Relaxed crystal structures

InNb4O5F (P4/mmm), relaxed in r2SCAN:
{"group": "P4/mmm", "cell": {"a": 4.168, "c": 8.497}, "sites": [["In", "1a", 0, 0, 0], ["Nb", "2e", 0, 0.5, 0.5], ["Nb", "2h", 0.5, 0.5, 0.2632], ["O", "1b", 0, 0, 0.5], ["O", "4i", 0, 0.5, 0.2534], ["F", "1c", 0.5, 0.5, 0]]}

InNbO2F (P4/mmm), relaxed in r2SCAN:
{"group": "P4/mmm", "cell": {"a": 4.025, "c": 4.35}, "sites": [["In", "1a", 0, 0, 0], ["Nb", "1d", 0.5, 0.5, 0.5], ["O", "2e", 0, 0.5, 0.5], ["F", "1c", 0.5, 0.5, 0]]}

BaInNb2O6 (Fm-3m), relaxed in r2SCAN:
{"group": "Fm-3m", "cell": {"a": 8.142}, "sites": [["Ba", "4a", 0, 0, 0], ["In", "4b", 0.5, 0.5, 0.5], ["Nb", "8c", 0.25, 0.25, 0.25], ["O", "24d", 0, 0.25, 0.25]]}

InNb3S6 (P-62m), relaxed in r2SCAN:
{"group": "P-62m", "cell": {"a": 5.813, "c": 7.104}, "sites": [["In", "1a", 0, 0, 0], ["Nb", "3g", 0.3354, 0, 0.5], ["S", "6i", 0.6738, 0, 0.2808]]}

KBaIn2Nb4O12 (R-3m), relaxed in r2SCAN:
{"group": "R-3m", "cell": {"a": 5.723, "c": 28.032}, "sites": [["Ba", "3a", 0, 0, 0], ["K", "3b", 0, 0, 0.5], ["In", "6c", 0, 0, 0.2498], ["Nb", "6c", 0, 0, 0.1266], ["Nb", "6c", 0, 0, 0.3767], ["O", "9e", 0.5, 0, 0], ["O", "9d", 0.5, 0, 0.5], ["O", "18h", 0.5009, 0.4991, 0.2504]]}

InTiNb2O6 (P63/mcm), relaxed in r2SCAN:
{"group": "P6_3/mcm", "cell": {"a": 5.025, "c": 11.095}, "sites": [["In", "2b", 0, 0, 0], ["Ti", "2a", 0, 0, 0.25], ["Nb", "4c", "1/3", "2/3", 0.25], ["O", "12k", 0.323, 0, 0.1365]]}

InNb2O4F2 (I41/amd), relaxed in r2SCAN:
{"group": "I4_1/amd", "origin": 2, "cell": {"a": 7.614, "c": 10.239}, "sites": [["In", "4b", 0, 0.25, 0.375], ["Nb", "8c", 0, 0, 0], ["F", "8e", 0, 0.25, 0.0859], ["O", "16g", 0.8201, 0.0701, 0.875]]}

InNb4O6 (P4/mmm), relaxed in r2SCAN:
{"group": "P4/mmm", "cell": {"a": 4.156, "c": 8.347}, "sites": [["In", "1a", 0, 0, 0], ["Nb", "2e", 0, 0.5, 0.5], ["Nb", "2h", 0.5, 0.5, 0.2426], ["O", "1b", 0, 0, 0.5], ["O", "4i", 0, 0.5, 0.2487], ["O", "1c", 0.5, 0.5, 0]]}
